Relaxed surfaces of Ni13Pt2 (P-1)

Miller indices refer to the conventional cell with roughly a = 4.4 Å, b = 6.6 Å, c = 6.7 Å, alpha = 73.7°, beta = 76.7°, gamma = 89.2°. A slab's termination, or an adsorbate's site, needn't be the most stable one. Unless it was free, the lattice is the bulk crystal's, which may come from another functional.

A (-122) slab (65 Ni and 10 Pt atoms, net moment 55.6 μB), relaxed in r2SCAN:
75
Lattice="7.8988 0 0 2.3656 10.7065 0 0 0 24.3853" pbc="T T F"
Pt 8.73 7.548 7.245
Ni 4.838 5.643 7.254
Ni 4.761 9.388 7.512
Ni 6.312 0.326 7.661
Ni 6.325 3.887 7.903
Ni 2.39 5.659 7.883
Ni 6.372 7.475 8.059
Ni 2.372 9.313 8.212
Ni 3.97 0.276 8.347
Ni 7.78 2.015 8.49
Ni 3.982 3.857 8.519
Ni 7.873 5.639 8.623
Pt 3.975 7.408 8.715
Ni 7.886 9.179 8.944
Ni 1.549 0.302 8.975
Ni 5.515 1.991 9.159
Pt 1.555 3.719 9.18
Ni 5.587 5.612 9.504
Ni 9.478 7.346 9.611
Ni 5.578 9.064 9.741
Ni 7.113 0.181 9.874
Ni 3.187 1.935 9.892
Ni 7.134 3.728 10.132
Ni 3.149 5.537 10.251
Ni 7.127 7.262 10.419
Ni 3.147 9.028 10.518
Ni 4.786 0.121 10.587
Ni 0.775 1.902 10.772
Pt 4.757 3.68 10.948
Ni 8.697 5.444 11.004
Ni 8.718 8.963 11.266
Pt 2.369 0.049 11.378
Ni 6.358 1.858 11.56
Ni 2.328 3.62 11.689
Ni 6.381 5.364 11.805
Ni 2.375 7.142 11.896
Ni 6.339 8.896 12.027
Ni 0 0 12.193
Ni 3.925 1.811 12.358
Ni 7.889 3.564 12.49
Ni 3.883 5.342 12.58
Ni 7.937 7.086 12.697
Ni 3.906 8.848 12.825
Pt 7.896 10.658 13.007
Ni 1.546 1.744 13.119
Ni 1.567 5.262 13.382
Pt 5.507 7.027 13.437
Ni 9.489 8.804 13.613
Ni 5.478 10.586 13.798
Ni 7.118 1.678 13.868
Ni 3.137 3.444 13.967
Ni 7.115 5.17 14.134
Ni 3.131 6.979 14.254
Ni 7.078 8.771 14.493
Ni 3.151 10.526 14.512
Ni 4.687 1.642 14.645
Ni 0.787 3.361 14.774
Ni 4.678 5.094 14.881
Pt 8.709 6.987 15.205
Ni 4.75 8.715 15.227
Ni 2.378 1.528 15.441
Ni 8.715 10.404 15.41
Pt 6.289 3.298 15.67
Ni 2.391 5.068 15.762
Ni 6.282 6.849 15.867
Ni 2.484 8.692 15.896
Ni 6.295 10.43 16.038
Ni 7.893 1.394 16.173
Ni 3.892 3.232 16.326
Ni 7.874 5.048 16.503
Ni 3.94 6.82 16.483
Ni 3.952 10.381 16.724
Ni 5.503 1.318 16.873
Pt 1.534 3.158 17.14
Ni 5.427 5.064 17.132
